Relaxed crystal structures

CdZn3O4 (I-42m), relaxed in HSE06:
{"group": "I-42m", "cell": {"a": 4.709, "c": 9.306}, "sites": [["Cd", "2a", 0, 0, 0], ["Zn", "2b", 0, 0, 0.5], ["Zn", "4d", 0, 0.5, 0.25], ["O", "8i", 0.2688, 0.2688, 0.1335]]}

CsLiZn3O4 (Cm), relaxed in HSE06:
{"group": "Cm", "cell": {"a": 11.698, "b": 3.452, "c": 8.334, "beta": 134.82}, "sites": [["Cs", "2a", 0, 0, 0], ["Li", "2a", 0.3818, 0, 0.2053], ["Zn", "2a", 0.1755, 0, 0.537], ["Zn", "2a", 0.6475, 0, 0.8382], ["Zn", "2a", 0.8294, 0, 0.4428], ["O", "2a", 0.2106, 0, 0.8015], ["O", "2a", 0.4061, 0, 0.6139], ["O", "2a", 0.6209, 0, 0.3878], ["O", "2a", 0.7927, 0, 0.1768]]}
